Relaxed crystal structures

FeIrGa (C2/m), relaxed in r2SCAN+rVV10:
{"group": "C2/m", "cell": {"a": 7.911, "b": 3.969, "c": 5.177, "beta": 99.45}, "sites": [["Fe", "2a", 0, 0, 0], ["Fe", "2c", 0, 0, 0.5], ["Ir", "4i", 0.3276, 0, 0.1871], ["Ga", "4i", 0.3431, 0, 0.6859]]}

FeIrAl (C2/m), relaxed in r2SCAN+rVV10:
{"group": "C2/m", "cell": {"a": 7.513, "b": 4.111, "c": 5.095, "beta": 93.46}, "sites": [["Fe", "2a", 0, 0, 0], ["Fe", "2c", 0, 0, 0.5], ["Ir", "4i", 0.3337, 0, 0.1728], ["Al", "4i", 0.3348, 0, 0.6688]]}

Ce2Fe3Ni (R-3m), relaxed in r2SCAN+rVV10:
{"group": "R-3m", "cell": {"a": 4.997, "c": 13.11}, "sites": [["Ce", "6c", 0, 0, 0.3719], ["Ni", "3a", 0, 0, 0], ["Fe", "9d", 0.5, 0, 0.5]]}

Fe3PtB2 (Amm2), relaxed in r2SCAN+rVV10:
{"group": "Amm2", "cell": {"a": 2.954, "b": 2.919, "c": 13.931}, "sites": [["Fe", "2a", 0, 0, 0.921], ["Fe", "2b", 0.5, 0, 0.08], ["Fe", "2b", 0.5, 0, 0.3155], ["Pt", "2a", 0, 0, 0.7057], ["B", "2b", 0.5, 0, 0.4712], ["B", "2a", 0, 0, 0.5423]]}

FeIrGa (Pnma), relaxed in r2SCAN+rVV10:
{"group": "Pnma", "cell": {"a": 5.182, "b": 4.017, "c": 7.768}, "sites": [["Fe", "4c", 0.0694, 0.25, 0.2451], ["Ir", "4c", 0.176, 0.25, 0.5756], ["Ga", "4c", 0.6732, 0.25, 0.5942]]}

Fe3Ir3Ga2B (Fmm2), relaxed in r2SCAN+rVV10:
{"group": "Fmm2", "cell": {"a": 8.057, "b": 7.275, "c": 7.866}, "sites": [["B", "4a", 0, 0, 0], ["Ga", "8b", 0.25, 0.25, 0.2573], ["Ir", "8d", 0.251, 0, 0.0048], ["Fe", "8c", 0, 0.28, 0.0134], ["Ir", "4a", 0, 0, 0.261], ["Fe", "4a", 0, 0, 0.7423]]}

Zr2Fe3Os (P63/mmc), relaxed in r2SCAN+rVV10:
{"group": "P6_3/mmc", "cell": {"a": 5.01, "c": 8.404}, "sites": [["Zr", "4f", "1/3", "2/3", 0.0617], ["Os", "2a", 0, 0, 0], ["Fe", "6h", 0.8304, 0.6608, 0.25]]}

VFe6Ir2Ga3 (Imm2), relaxed in r2SCAN+rVV10:
{"group": "Imm2", "cell": {"a": 12.452, "b": 4.159, "c": 5.851}, "sites": [["Ga", "2a", 0, 0, 0], ["Ga", "4c", 0.3373, 0, -0.0095], ["V", "2a", 0, 0, 0.4779], ["Fe", "4c", 0.3392, 0, 0.5038], ["Fe", "2b", 0, 0.5, 0.2436], ["Ir", "4c", 0.1648, 0, 0.742], ["Fe", "2b", 0, 0.5, 0.7512], ["Fe", "4c", 0.1696, 0, 0.2438]]}

Fe4GaSb (P3m1), relaxed in r2SCAN+rVV10:
{"group": "P3m1", "cell": {"a": 4.21, "c": 5.233}, "sites": [["Fe", "1a", 0, 0, 0], ["Fe", "1a", 0, 0, 0.472], ["Fe", "1b", "1/3", "2/3", 0.6528], ["Fe", "1c", "2/3", "1/3", 0.2739], ["Ga", "1b", "1/3", "2/3", 0.1825], ["Sb", "1c", "2/3", "1/3", 0.7737]]}

FeIrGa (Imm2), relaxed in r2SCAN+rVV10:
{"group": "Imm2", "cell": {"a": 2.797, "b": 3.686, "c": 7.845}, "sites": [["Fe", "2a", 0, 0, 0], ["Ir", "2a", 0, 0, 0.3333], ["Ga", "2a", 0, 0, 0.6693]]}
